Relaxed point defects in Mg5Cd4Si10PdP20 (I-4)

Each is one defect in a periodic cell, named by the atoms that it adds and removes. Nearby atoms may have rearranged, and its site needn't be the most stable one. Unless it was free, the lattice is the bulk crystal's, which may come from another functional.

One Mg vacancy (Cd8Mg9P40Pd2Si20), relaxed in r2SCAN:
79
Lattice="0 0 10.2329 0 -12.7455 0 12.7455 -12.7455 20.4658" pbc="T T T"
P 0.43 -8.156 1.349
Cd 1.165 -10.218 2.603
Pd 0.001 -6.358 2.822
P 2.08 -5.88 3.679
P 0.941 -1.679 3.888
Mg 1.283 -3.918 5.016
Si 2.651 -7.515 5.055
Si 0.021 -0.024 5.109
P 3.363 -16.039 6.312
P 1.676 -11.874 6.355
P 0.837 -8.178 6.415
Si 3.793 -5.075 7.648
Cd 2.419 -14.038 7.66
Si 1.332 -10.094 7.721
Si 0.007 -6.365 7.677
P 1.846 -5.56 8.887
P 4.401 -13.336 8.982
P 3.158 -9.757 8.999
P 0.426 -2.159 8.981
P 5.365 -17.353 9.184
Mg 0.014 -12.742 10.216
Si 3.747 -11.613 10.194
Mg 2.51 -7.66 10.291
Si 1.239 -3.789 10.298
P 3.151 -15.716 11.191
P 4.728 -7.284 11.446
P 7.127 -14.606 11.468
P 2.079 -12.214 11.55
P 5.55 -10.944 11.55
Cd 4.017 -4.978 12.544
Si 2.64 -14.07 12.643
Si 6.386 -12.811 12.739
Si 7.671 -16.432 12.799
Si 5.054 -9.038 12.841
P 4.526 -13.577 13.962
P 8.212 -11.954 13.989
P 5.921 -16.992 14.052
P 3.235 -9.387 14.14
P 6.799 -8.539 14.121
Mg 6.382 -19.104 15.344
Si 5.179 -15.327 15.358
Mg 8.837 -14.04 15.418
Mg 3.89 -11.502 15.393
Si 7.554 -10.221 15.398
P 9.38 -9.48 16.55
P 8.431 -18.555 16.717
P 6.746 -14.532 16.672
P 5.95 -11.001 16.702
P 4.295 -6.872 16.659
Si 8.982 -20.4 17.828
Cd 10.362 -11.505 17.855
Cd 5.217 -8.906 17.91
Cd 7.396 -16.542 18.063
Pd 6.321 -12.752 18.189
P 10.904 -19.925 19.117
P 8.392 -12.302 19.136
P 9.584 -15.762 19.259
P 7.287 -8.061 19.252
Mg 7.672 -10.291 20.397
Si 6.345 -6.356 20.398
Si 11.57 -21.671 20.519
Si 8.98 -13.932 20.486
Mg 10.267 -17.834 20.553
P 9.751 -22.37 21.699
P 8.018 -18.225 21.66
P 12.364 -17.307 21.831
P 10.682 -13.254 21.775
Cd 8.703 -20.352 22.967
Si 10.129 -11.462 22.962
Cd 11.573 -15.256 23.086
P 10.7 -19.558 24.232
P 11.842 -23.832 24.391
P 9.492 -16.112 24.354
Mg 11.462 -21.582 25.489
Si 10.082 -17.929 25.577
P 11.083 -13.655 26.792
P 11.913 -17.294 26.902
Si 11.405 -15.4 28.211
P 12.308 -23.332 29.433
